Relaxed structures from a DFT study of interstitial H near the interface of Si3N4 on Si(001)

They can include metastable forms and reference structures, such as a clean host or a free molecule. Learned potentials proposed many of the starting structures, and made any amorphous part.

A periodic cell (H19N72Si163, charge +1), relaxed in r2SCAN:
254
Lattice="11.5491 0 0 0 11.5491 0 0.5542 0.4135 28.1478" pbc="T T T"
N 6.869 3.533 0.029
Si 6.571 8.957 0.035
N 11.404 5.027 0.112
N 6.559 10.647 0.109
H 0.659 2.385 0.409
H 0.178 5.945 0.394
N 4.056 3.927 0.476
N 4.173 0.232 0.571
Si 9.714 0.452 0.804
Si 9.904 4.566 0.994
Si 9.722 8.474 0.969
Si 5.673 3.8 1.234
Si 2.567 11.545 1.235
Si 2.553 3.592 1.281
Si 2.841 7.777 1.326
Si 5.663 11.419 1.413
Si 5.23 7.847 1.548
Si 9.957 2.373 2.236
Si 2.151 5.761 2.404
Si 9.772 6.403 2.383
Si 5.901 5.822 2.513
Si 9.64 10.207 2.487
Si 6.005 1.917 2.588
Si 2.174 9.674 2.587
Si 2.276 1.829 2.722
Si 5.733 9.688 2.934
Si 8.036 2.167 3.749
Si 0.178 6.074 3.724
Si 0.201 2.164 3.804
Si 7.883 6.062 3.786
Si 0.107 9.9 3.774
Si 4.004 5.797 3.92
Si 7.837 9.86 3.962
Si 4.162 1.944 4.072
Si 3.857 9.754 4.225
Si 0.19 4.123 5.126
Si 7.938 4.091 5.13
Si 0.173 0.234 5.206
Si 7.904 0.275 5.244
Si 0.173 7.947 5.157
Si 4.056 3.94 5.318
Si 3.963 7.728 5.339
Si 7.863 7.9 5.253
Si 4.013 0.134 5.508
Si 9.834 4.071 6.531
Si 9.819 0.191 6.615
Si 2.07 4.043 6.577
Si 6.03 4.042 6.575
Si 2.029 7.859 6.625
Si 5.944 7.854 6.615
Si 9.816 7.873 6.567
Si 2.02 0.213 6.7
Si 6.021 0.198 6.698
Si 9.82 2.162 7.929
Si 9.82 5.962 7.949
Si 2.045 2.164 7.997
Si 5.985 2.158 7.994
Si 2.061 5.944 7.97
Si 5.976 5.944 7.97
Si 2.074 9.778 7.987
Si 5.98 9.769 7.989
Si 9.814 9.78 7.965
Si 4.014 2.164 9.305
Si 7.917 2.16 9.329
Si 11.719 5.942 9.348
Si 4.016 5.966 9.295
Si 7.894 5.958 9.323
Si 4.026 9.784 9.316
Si 11.694 2.16 9.361
Si 7.892 9.75 9.352
Si 11.724 9.754 9.364
Si 4.023 0.194 10.604
Si 7.898 0.193 10.614
Si 11.722 0.184 10.636
Si 4.004 4.079 10.689
Si 7.888 4.076 10.725
Si 7.879 7.828 10.749
Si 4.021 7.854 10.707
Si 11.722 4.07 10.752
Si 11.734 7.825 10.756
Si 5.955 0.23 11.93
Si 2.11 0.211 11.965
Si 5.92 4.092 12.05
Si 9.805 11.678 11.976
Si 2.118 4.087 12.105
Si 9.804 4.079 12.1
Si 2.126 7.837 12.129
Si 5.924 7.835 12.107
Si 9.803 7.79 12.116
Si 5.888 2.133 13.318
Si 9.813 2.065 13.273
Si 2.08 9.861 13.336
Si 5.982 9.876 13.283
Si 2.152 2.108 13.359
Si 9.802 9.763 13.361
Si 2.147 5.937 13.609
Si 5.887 5.919 13.566
Si 9.809 5.924 13.601
Si 7.86 2.024 14.532
Si 11.734 2.025 14.599
Si 4.052 10.024 14.578
Si 7.868 9.741 14.681
Si 11.714 9.781 14.72
Si 4.032 2.195 14.795
Si 7.817 5.85 14.924
Si 11.77 5.929 14.993
Si 4.033 5.93 15.121
Si 7.856 11.722 15.925
Si 4.128 8.223 15.98
Si 11.649 11.727 16.026
Si 4.02 0.282 16.13
Si 7.878 3.746 16.078
Si 11.728 3.794 16.099
Si 7.775 7.869 16.151
Si 11.848 7.98 16.251
Si 4.005 3.808 16.573
H 9.618 9.79 17.14
Si 9.689 0.68 17.287
Si 9.807 3.154 17.281
Si 9.747 8.3 17.308
Si 2.366 8.679 17.402
Si 6.036 11.702 17.387
Si 2 11.786 17.403
Si 5.915 8.534 17.472
Si 6.182 3.221 17.639
Si 1.821 3.309 17.731
N 6.081 10.137 18.187
N 2.119 10.246 18.266
N 1.638 1.641 18.485
N 6.291 1.553 18.451
N 2.779 7.436 18.56
H 6.394 6.671 18.809
N 5.668 7.382 18.752
N 9.82 3.997 18.873
N 6.664 4.337 18.944
N 1.352 4.527 18.941
H 11.59 7.178 18.912
H 6.82 10.101 18.9
N 4.034 5.102 19.442
Si 4.192 6.836 19.412
N 11.138 9.887 19.446
Si 9.934 11.153 19.402
Si 1.362 7.331 19.549
Si 9.831 8.709 19.612
Si 8.241 4.066 19.665
Si 11.346 4.249 19.754
Si 1.25 10.145 19.794
Si 0.791 1.366 20.047
N 8.756 10.073 20.124
N 10.678 0.868 20.231
Si 6.432 1.684 20.206
Si 5.387 4.302 20.186
Si 2.484 4.893 20.263
H 10.056 1.654 20.387
N 7.84 2.616 20.61
N 1.637 8.731 20.564
N 5.12 2.704 20.694
N 0.52 2.924 20.657
N 1.758 6.329 20.826
N 1.598 11.532 20.809
H 4.012 10.23 20.869
N 9.312 7.757 20.99
H 6.144 8.661 21.027
N 8.405 5.046 21.084
N 4.171 7.171 21.193
N 10.966 5.067 21.268
N 6.005 0.556 21.495
Si 2.592 7.722 21.534
H 6.528 5.793 21.608
Si 8.36 9.208 21.594
N 5.796 5.096 21.673
Si 9.607 6.145 21.677
N 6.633 9.208 21.735
N 3.103 4.371 21.816
N 4.001 10.385 21.879
Si 11.259 3.488 22.037
Si 8.309 3.586 21.987
Si 4.897 1.788 22.139
Si 4.298 5.7 22.21
Si 2.665 11.463 22.217
Si 5.714 10.565 22.277
N 3.183 1.565 22.358
N 9.797 2.777 22.381
H 11.609 8.723 22.456
Si 2.517 3.096 22.822
H 11.027 11.557 22.779
N 11.324 7.96 23.059
N 2.43 8.064 23.125
N 0.832 3.049 23.217
N 8.972 9.527 23.232
N 9.299 6.408 23.417
N 8 3.799 23.706
N 8.235 0.934 23.844
N 5.456 2.026 23.803
Si 9.828 8.075 23.826
N 2.11 10.824 23.799
N 10.897 11.511 23.79
Si 9.114 2.405 23.893
N 4.226 5.933 23.923
Si 1.12 7.423 23.94
N 6.064 10.818 23.993
N 1.375 5.781 24.119
H 4.459 7.925 24.233
Si 9.234 11.068 24.164
Si 2.686 9.238 24.318
Si 6.603 0.875 24.427
N 3.097 3.506 24.369
H 0.593 5.257 24.49
Si 8.398 5.319 24.47
Si 2.843 5.173 24.738
N 4.317 8.814 24.703
Si 0.799 11.51 24.744
Si 11.985 2.734 24.828
N 7.052 6.299 24.888
Si 4.497 2.795 25.047
Si 5.508 5.636 25.015
N 10.284 2.49 25.071
N 1.423 8.424 25.337
Si 5.57 9.772 25.278
N 1.307 1.465 25.496
N 10.108 8.388 25.555
N 5.266 4.128 25.788
N 8.824 10.834 25.849
N 11.942 4.062 25.916
N 9.117 4.872 26.01
N 11.898 10.709 26.138
N 6.597 1.016 26.175
Si 10.294 3.698 26.25
N 3.955 1.75 26.322
N 6.989 8.841 26.284
Si 11.673 9.027 26.259
Si 8.832 9.222 26.35
Si 6.774 7.077 26.443
N 2.838 5.247 26.505
N 4.755 10.594 26.506
N 5.198 6.507 26.574
Si 2.344 1.625 26.855
Si 5.075 0.635 27.003
H 4.061 10.046 26.997
Si 8.02 11.939 27.018
Si 1.393 4.618 27.142
Si 4.48 5.039 27.073
H 10.26 3.248 27.64
Si 8.588 5.087 27.673
N 7.798 6.585 27.687
Si 11.994 11.064 27.817
N 9.047 1.329 27.896
N 1.991 3.154 27.985
H 2.995 8.331 28.043
N 11.61 9.249 28.027
N 2.045 11.889 27.985
H 7.76 2.977 28.116
H 8.389 7.316 28.075
N 8.851 9.006 28.063

A periodic cell (H19N72Si163, charge +1), relaxed in r2SCAN:
254
Lattice="11.5491 0 0 0 11.5491 0 0.5542 0.4135 28.1478" pbc="T T T"
N 6.877 3.542 0.04
Si 6.563 8.963 0.009
N 11.475 4.938 0.146
N 6.556 10.652 0.102
H 0.189 5.904 0.305
N 4.159 0.256 0.547
N 4.033 3.896 0.453
Si 9.722 0.449 0.778
Si 2.598 3.118 0.984
Si 9.945 4.538 0.983
Si 9.715 8.473 0.953
Si 5.659 3.812 1.225
Si 2.551 11.508 1.194
Si 2.846 7.844 1.314
Si 5.652 11.434 1.391
Si 5.226 7.87 1.533
H 1.986 4.673 1.761
Si 9.947 2.363 2.207
Si 9.762 6.398 2.351
Si 5.88 5.84 2.495
Si 9.629 10.211 2.469
Si 5.998 1.928 2.575
Si 2.138 6.014 2.602
Si 2.164 9.696 2.608
Si 2.242 1.763 2.742
Si 5.724 9.709 2.922
Si 8.034 2.172 3.732
Si 0.167 2.182 3.787
Si 0.101 6.136 3.783
Si 7.872 6.067 3.763
Si 0.083 9.922 3.773
Si 7.829 9.87 3.95
Si 4.039 5.835 3.974
Si 4.152 1.953 4.051
Si 3.861 9.774 4.228
Si 0.177 4.139 5.122
Si 7.922 4.097 5.113
Si 0.158 0.258 5.205
Si 7.892 0.285 5.232
Si 7.849 7.908 5.238
Si 0.14 8.001 5.198
Si 4.038 3.942 5.319
Si 3.967 7.767 5.371
Si 4.006 0.155 5.506
Si 9.816 4.083 6.522
Si 9.802 0.206 6.612
Si 6.02 4.047 6.568
Si 2.054 4.055 6.576
Si 2.016 7.878 6.635
Si 5.949 7.874 6.629
Si 9.782 7.899 6.585
Si 2.009 0.227 6.695
Si 6.015 0.211 6.695
Si 9.805 2.176 7.925
Si 9.805 5.972 7.945
Si 2.032 2.174 7.995
Si 5.976 2.168 7.992
Si 5.964 5.95 7.966
Si 2.048 5.956 7.97
Si 2.062 9.797 7.991
Si 5.974 9.788 7.995
Si 9.791 9.804 7.976
Si 4.003 2.174 9.3
Si 7.906 2.171 9.329
Si 11.704 5.95 9.344
Si 4.004 5.974 9.292
Si 7.88 5.964 9.321
Si 4.015 9.795 9.316
Si 11.679 2.17 9.356
Si 7.878 9.769 9.365
Si 11.709 9.766 9.364
Si 4.011 0.205 10.602
Si 7.885 0.209 10.62
Si 11.708 0.195 10.634
Si 3.992 4.087 10.685
Si 7.875 4.084 10.725
Si 11.71 4.078 10.748
Si 7.865 7.835 10.746
Si 4.008 7.862 10.703
Si 11.72 7.833 10.752
Si 5.941 0.239 11.93
Si 2.097 0.218 11.961
Si 5.907 4.098 12.047
Si 9.794 11.686 11.976
Si 2.106 4.092 12.101
Si 9.792 4.084 12.097
Si 2.112 7.842 12.124
Si 5.91 7.84 12.104
Si 9.79 7.794 12.111
Si 5.874 2.14 13.317
Si 9.802 2.071 13.271
Si 2.066 9.866 13.33
Si 5.969 9.881 13.278
Si 2.14 2.114 13.355
Si 9.79 9.767 13.356
Si 2.135 5.941 13.604
Si 5.874 5.923 13.562
Si 9.797 5.929 13.597
Si 7.848 2.026 14.527
Si 11.723 2.028 14.594
Si 4.039 10.026 14.571
Si 7.856 9.742 14.675
Si 11.701 9.782 14.714
Si 4.019 2.199 14.792
Si 7.804 5.852 14.918
Si 11.757 5.93 14.987
Si 4.02 5.932 15.117
Si 7.845 11.722 15.917
Si 4.116 8.225 15.972
Si 11.637 11.727 16.019
Si 4.007 0.282 16.123
Si 7.866 3.747 16.072
Si 11.716 3.795 16.094
Si 7.764 7.87 16.143
Si 11.835 7.98 16.244
Si 3.993 3.809 16.571
H 9.605 9.79 17.131
Si 9.677 0.679 17.282
Si 9.795 3.154 17.274
Si 9.735 8.3 17.3
Si 2.354 8.677 17.394
Si 6.024 11.7 17.379
Si 1.988 11.784 17.396
Si 5.903 8.532 17.464
Si 6.172 3.219 17.632
Si 1.809 3.307 17.724
N 6.067 10.135 18.179
N 2.107 10.243 18.256
N 6.282 1.551 18.44
N 1.626 1.638 18.475
N 2.768 7.431 18.548
N 5.655 7.375 18.738
H 6.381 6.664 18.796
N 9.808 3.995 18.864
N 6.653 4.334 18.936
N 1.341 4.524 18.932
H 11.579 7.174 18.9
H 6.802 10.1 18.896
N 4.021 5.095 19.431
Si 4.18 6.828 19.401
N 11.128 9.883 19.437
Si 9.923 11.149 19.397
Si 1.351 7.325 19.538
Si 9.821 8.705 19.605
Si 8.229 4.062 19.659
Si 11.335 4.245 19.745
Si 1.24 10.141 19.786
Si 0.78 1.362 20.04
N 8.745 10.067 20.117
N 10.668 0.863 20.225
Si 6.42 1.678 20.196
Si 5.375 4.295 20.177
Si 2.474 4.886 20.256
H 10.046 1.647 20.391
N 7.827 2.611 20.601
N 0.507 2.921 20.645
N 1.628 8.726 20.552
N 5.106 2.696 20.681
N 1.748 6.324 20.814
N 1.589 11.528 20.799
H 4 10.227 20.854
N 9.299 7.749 20.977
H 6.126 8.646 21.022
N 8.393 5.04 21.077
N 4.162 7.163 21.181
N 10.955 5.062 21.258
N 5.993 0.547 21.481
Si 2.583 7.714 21.522
H 6.52 5.783 21.597
Si 8.345 9.198 21.585
N 5.786 5.088 21.663
Si 9.597 6.138 21.668
N 6.62 9.199 21.723
N 3.093 4.365 21.808
N 3.989 10.377 21.865
Si 11.249 3.483 22.028
Si 8.297 3.58 21.981
Si 4.887 1.782 22.128
Si 4.29 5.693 22.204
Si 2.655 11.457 22.208
Si 5.701 10.557 22.265
N 3.175 1.559 22.354
N 9.786 2.772 22.369
H 11.599 8.732 22.458
Si 2.506 3.091 22.819
H 11.009 11.552 22.757
N 11.311 7.956 23.044
N 2.419 8.045 23.113
N 0.82 3.034 23.203
N 8.957 9.515 23.222
N 9.289 6.399 23.407
N 7.992 3.791 23.7
N 8.224 0.923 23.826
N 5.456 2.027 23.783
Si 9.817 8.064 23.814
N 2.096 10.805 23.782
N 10.883 11.498 23.768
Si 9.104 2.396 23.882
N 4.224 5.926 23.916
Si 1.105 7.407 23.924
N 6.048 10.809 23.982
N 1.355 5.765 24.096
Si 9.223 11.058 24.147
H 4.441 7.905 24.235
Si 2.672 9.222 24.302
Si 6.593 0.867 24.409
N 3.082 3.506 24.365
H 0.59 5.248 24.515
Si 8.398 5.308 24.466
Si 2.827 5.179 24.733
N 4.304 8.803 24.691
Si 0.783 11.493 24.724
Si 11.976 2.712 24.815
N 7.049 6.279 24.888
Si 4.478 2.773 25.032
Si 5.503 5.615 25.009
N 10.272 2.481 25.061
N 1.411 8.408 25.322
Si 5.566 9.751 25.266
N 1.29 1.437 25.471
N 10.098 8.37 25.544
N 5.242 4.11 25.784
N 8.816 10.823 25.832
N 11.949 4.036 25.904
N 9.124 4.869 26.005
N 11.873 10.69 26.115
N 6.593 0.999 26.158
N 3.942 1.669 26.247
Si 10.302 3.689 26.242
Si 11.662 9.01 26.242
N 6.991 8.824 26.271
Si 8.827 9.212 26.334
Si 6.777 7.057 26.44
N 2.816 5.305 26.484
N 4.785 10.544 26.533
N 5.202 6.492 26.578
Si 2.323 1.616 26.836
Si 5.066 0.61 26.968
Si 4.444 5.04 27.049
H 4.022 10.032 26.951
Si 8.018 11.934 27.001
Si 1.434 4.515 27.143
H 10.253 3.243 27.632
Si 8.608 5.086 27.672
N 7.804 6.58 27.691
N 2.098 3.071 27.845
Si 11.995 11.047 27.793
N 9.048 1.321 27.878
N 2.058 11.822 27.945
N 8.844 9.009 28.049
N 11.605 9.233 28.013
H 7.756 2.983 28.122
H 8.395 7.319 28.063
H 2.931 8.319 28.051

A periodic cell (H19N72Si163, charge -1), relaxed in r2SCAN:
254
Lattice="11.5491 0 0 0 11.5491 0 0.5542 0.4135 28.1478" pbc="T T T"
N 6.892 3.566 0.022
N 11.415 5.064 0.107
Si 6.573 8.98 0.061
N 6.572 10.67 0.122
H 0.119 6.034 0.256
Si 9.915 0.818 0.371
N 4.064 3.954 0.477
N 4.152 0.2 0.582
Si 9.926 4.632 1.015
Si 9.717 8.557 1.017
Si 2.51 3.469 1.159
Si 5.676 3.818 1.211
Si 2.54 11.508 1.248
Si 2.828 7.731 1.351
Si 5.654 11.423 1.419
Si 5.226 7.85 1.561
Si 9.942 2.373 2.196
Si 2.136 5.665 2.36
Si 9.783 6.461 2.401
Si 5.907 5.819 2.52
Si 9.664 10.321 2.532
Si 5.997 1.924 2.573
Si 2.154 9.632 2.605
Si 2.269 1.803 2.708
Si 5.758 9.685 2.949
Si 8.046 2.106 3.72
Si 0.19 6.05 3.72
Si 0.184 2.119 3.77
Si 7.893 6.038 3.791
Si 0.078 9.826 3.796
Si 3.982 5.767 3.897
Si 7.882 9.783 3.966
Si 4.151 1.921 4.057
Si 3.861 9.726 4.218
Si 7.939 4.04 5.105
Si 0.181 4.079 5.102
Si 0.171 0.192 5.187
Si 7.896 0.218 5.223
Si 0.194 7.899 5.18
Si 4.053 3.915 5.306
Si 3.96 7.693 5.33
Si 7.841 7.853 5.281
Si 4.013 0.109 5.499
Si 9.831 4.037 6.517
Si 9.814 0.16 6.598
Si 2.063 4.013 6.562
Si 6.03 4.008 6.561
Si 2.039 7.821 6.639
Si 5.927 7.807 6.63
Si 9.816 7.835 6.568
Si 2.015 0.185 6.689
Si 6.021 0.159 6.691
Si 9.814 2.129 7.918
Si 9.815 5.925 7.945
Si 2.044 2.135 7.988
Si 5.981 2.124 7.983
Si 2.064 5.905 7.975
Si 5.964 5.899 7.977
Si 5.969 9.735 7.989
Si 2.074 9.752 7.984
Si 9.809 9.752 7.956
Si 4.011 2.137 9.3
Si 7.912 2.133 9.321
Si 4.01 5.923 9.307
Si 7.889 5.927 9.322
Si 11.714 5.913 9.345
Si 7.887 9.724 9.346
Si 4.02 9.756 9.32
Si 11.689 2.135 9.352
Si 11.719 9.731 9.358
Si 4.017 0.17 10.604
Si 7.891 0.168 10.61
Si 11.717 0.161 10.632
Si 3.999 4.044 10.7
Si 7.881 4.048 10.724
Si 4.013 7.824 10.708
Si 7.872 7.802 10.746
Si 11.717 4.043 10.751
Si 11.727 7.801 10.752
Si 5.95 0.21 11.93
Si 2.103 0.192 11.965
Si 9.798 11.659 11.973
Si 2.109 4.062 12.11
Si 5.916 4.068 12.056
Si 9.797 4.057 12.1
Si 2.118 7.815 12.13
Si 5.917 7.814 12.108
Si 9.796 7.77 12.115
Si 9.805 2.045 13.276
Si 5.882 2.111 13.324
Si 2.073 9.843 13.337
Si 5.973 9.858 13.284
Si 2.143 2.087 13.365
Si 9.794 9.746 13.361
Si 2.138 5.918 13.611
Si 5.88 5.899 13.569
Si 9.801 5.906 13.601
Si 7.853 2.008 14.538
Si 11.725 2.013 14.604
Si 4.044 10.012 14.581
Si 7.859 9.729 14.684
Si 11.706 9.77 14.721
Si 4.024 2.182 14.8
Si 7.809 5.836 14.929
Si 11.76 5.916 14.996
Si 4.024 5.916 15.125
Si 7.847 11.709 15.933
Si 4.117 8.213 15.985
Si 11.639 11.717 16.031
Si 4.011 0.272 16.138
Si 7.865 3.732 16.084
Si 11.716 3.783 16.105
Si 7.767 7.858 16.156
Si 11.837 7.971 16.253
Si 3.993 3.796 16.581
H 9.611 9.786 17.128
Si 9.68 0.675 17.292
Si 9.795 3.149 17.29
Si 9.738 8.298 17.312
Si 2.355 8.676 17.407
Si 6.027 11.694 17.399
Si 1.987 11.784 17.412
Si 5.904 8.523 17.476
Si 6.17 3.212 17.65
Si 1.805 3.305 17.742
N 6.072 10.126 18.193
N 2.108 10.243 18.27
N 6.282 1.545 18.463
N 1.621 1.637 18.493
N 2.766 7.431 18.559
H 6.377 6.659 18.815
N 5.653 7.37 18.752
N 9.805 3.994 18.878
N 6.649 4.334 18.947
N 1.336 4.522 18.948
H 11.581 7.178 18.91
H 6.807 10.09 18.911
N 4.015 5.097 19.441
Si 4.175 6.83 19.419
N 11.127 9.895 19.445
Si 9.924 11.16 19.409
Si 1.35 7.33 19.552
Si 9.816 8.72 19.614
Si 8.226 4.067 19.676
Si 11.33 4.246 19.769
Si 1.24 10.148 19.802
Si 0.779 1.367 20.065
N 8.741 10.083 20.12
N 10.664 0.871 20.241
Si 6.416 1.686 20.225
Si 5.368 4.3 20.192
Si 2.47 4.889 20.275
H 10.044 1.65 20.436
N 7.822 2.623 20.621
N 1.627 8.73 20.56
N 5.101 2.704 20.699
N 0.502 2.926 20.671
N 1.744 6.329 20.827
N 1.588 11.533 20.814
H 4.009 10.273 20.86
N 9.295 7.767 20.98
H 6.133 8.668 21.032
N 8.392 5.054 21.084
N 4.155 7.17 21.191
N 10.949 5.072 21.272
N 5.988 0.563 21.508
Si 2.578 7.724 21.541
H 6.516 5.793 21.61
Si 8.351 9.223 21.604
N 5.78 5.101 21.668
Si 9.593 6.16 21.681
N 6.624 9.221 21.733
N 3.091 4.369 21.821
N 3.989 10.394 21.874
Si 8.296 3.598 22.002
Si 11.246 3.493 22.06
Si 4.878 1.798 22.16
Si 4.284 5.699 22.224
Si 2.654 11.468 22.237
Si 5.699 10.571 22.293
N 3.163 1.575 22.366
N 9.779 2.784 22.389
H 11.606 8.784 22.516
H 11.022 11.597 22.804
Si 2.499 3.107 22.853
N 11.311 7.978 23.056
N 2.412 8.069 23.126
N 0.815 3.052 23.234
N 8.971 9.553 23.226
N 9.279 6.439 23.404
N 7.988 3.828 23.71
N 5.432 2.038 23.815
Si 9.819 8.098 23.835
N 2.099 10.825 23.802
N 10.894 11.54 23.814
N 8.216 0.956 23.861
Si 9.097 2.429 23.916
N 4.215 5.946 23.922
Si 1.103 7.423 23.944
N 6.048 10.822 23.997
N 1.35 5.779 24.1
H 4.45 7.924 24.23
Si 9.231 11.095 24.184
Si 2.672 9.237 24.33
Si 6.576 0.882 24.441
N 3.083 3.533 24.384
Si 8.383 5.358 24.474
H 0.596 5.271 24.555
N 4.312 8.821 24.685
Si 2.823 5.204 24.759
Si 0.81 11.541 24.774
Si 11.98 2.744 24.864
N 7.028 6.326 24.874
Si 5.492 5.647 25.027
N 10.27 2.536 25.082
Si 4.462 2.795 25.086
N 1.412 8.417 25.338
Si 5.562 9.772 25.293
N 1.321 1.485 25.508
N 10.094 8.406 25.557
N 5.239 4.143 25.797
N 11.946 4.08 25.936
N 8.809 10.848 25.853
N 9.126 4.957 25.987
N 11.912 10.699 26.137
N 6.543 0.996 26.174
Si 10.284 3.764 26.246
N 3.913 1.731 26.327
N 6.983 8.859 26.284
Si 11.668 9.028 26.272
Si 6.765 7.097 26.444
Si 8.825 9.241 26.369
N 2.816 5.353 26.494
N 4.727 10.572 26.518
N 5.192 6.527 26.572
Si 7.988 0.424 27.01
Si 5.017 0.624 27.006
Si 2.287 1.722 26.961
H 4.034 10.016 27.001
Si 4.446 5.071 27.082
Si 1.421 4.59 27.186
H 10.101 3.449 27.648
H 11.477 2.022 27.693
Si 8.613 5.13 27.683
N 7.79 6.617 27.685
N 8.982 1.458 27.776
Si 11.982 11.053 27.824
N 2.106 3.21 27.948
N 11.603 9.243 28.034
N 2.027 11.882 28.009
H 7.792 3.009 28.088
H 8.381 7.35 28.071
H 2.997 8.322 28.068
N 8.851 9.031 28.079
